Relaxed structures: P-6m2 WC(10-10) on Pm-3m SrTiO3(110)

8 cells of WC(10-10) on 3 of SrTiO3(110), with [0001] along [1-10]; the film is strained by +0.7% and −2.6% in the plane and +0.6% along its normal. The learned potential PET-MAD placed the film on the substrate, for up to three pairs of terminations. DFT then relaxed up to 6 Å on each side of the interface, with the rest of the substrate held and the rest of the film rigid, and the same atoms of each slab alone.

The strained slab of P-6m2 WC(10-10) alone (40 C and 40 W atoms), relaxed in r2SCAN+rVV10:
80
Lattice="0 5.5182 0 -11.7059 0 0 0 0 24" pbc="T T F"
C -11.694 1.717 6.639
C -8.767 1.717 6.639
C -5.841 1.717 6.639
C -2.914 1.717 6.639
C -11.694 4.476 6.639
C -8.768 4.476 6.639
C -5.841 4.476 6.639
C -2.914 4.476 6.639
W -10.231 0.337 7.264
W -7.304 0.337 7.264
W -4.378 0.337 7.264
W -1.451 0.337 7.264
W -10.231 3.096 7.264
W -7.304 3.096 7.264
W -4.378 3.096 7.264
W -1.451 3.096 7.264
C -10.231 1.717 8.979
C -7.304 1.717 8.979
C -4.378 1.717 8.979
C -1.452 1.717 8.979
C -10.231 4.476 8.979
C -7.304 4.476 8.979
C -4.378 4.476 8.979
C -1.452 4.476 8.979
W -11.694 0.337 9.814
W -8.768 0.337 9.814
W -5.841 0.337 9.814
W -2.914 0.337 9.814
W -11.694 3.096 9.814
W -8.768 3.096 9.814
W -5.841 3.096 9.814
W -2.914 3.096 9.814
C -11.693 1.716 11.497
C -8.766 1.716 11.497
C -5.84 1.716 11.497
C -2.913 1.716 11.497
C -11.693 4.475 11.497
C -8.766 4.475 11.497
C -5.84 4.475 11.497
C -2.913 4.475 11.497
W -10.232 0.338 12.34
W -7.306 0.338 12.34
W -4.379 0.338 12.34
W -1.453 0.338 12.34
W -10.232 3.098 12.34
W -7.306 3.098 12.34
W -4.379 3.098 12.34
W -1.453 3.098 12.34
C -10.234 1.717 14.029
C -7.308 1.717 14.029
C -4.381 1.717 14.029
C -1.455 1.717 14.029
C -10.234 4.476 14.029
C -7.308 4.476 14.029
C -4.381 4.476 14.029
C -1.455 4.476 14.029
W -11.698 0.34 14.883
W -8.771 0.34 14.883
W -5.845 0.34 14.883
W -2.918 0.34 14.883
W -11.698 3.099 14.883
W -8.771 3.099 14.883
W -5.845 3.099 14.883
W -2.918 3.099 14.883
C -11.704 1.716 16.594
C -8.777 1.716 16.594
C -5.851 1.716 16.594
C -2.925 1.716 16.594
C -11.704 4.476 16.594
C -8.777 4.476 16.594
C -5.851 4.476 16.594
C -2.925 4.476 16.594
W -10.241 0.338 17.334
W -7.314 0.338 17.334
W -4.388 0.338 17.334
W -1.461 0.338 17.334
W -10.241 3.098 17.334
W -7.314 3.098 17.334
W -4.388 3.098 17.334
W -1.461 3.098 17.334
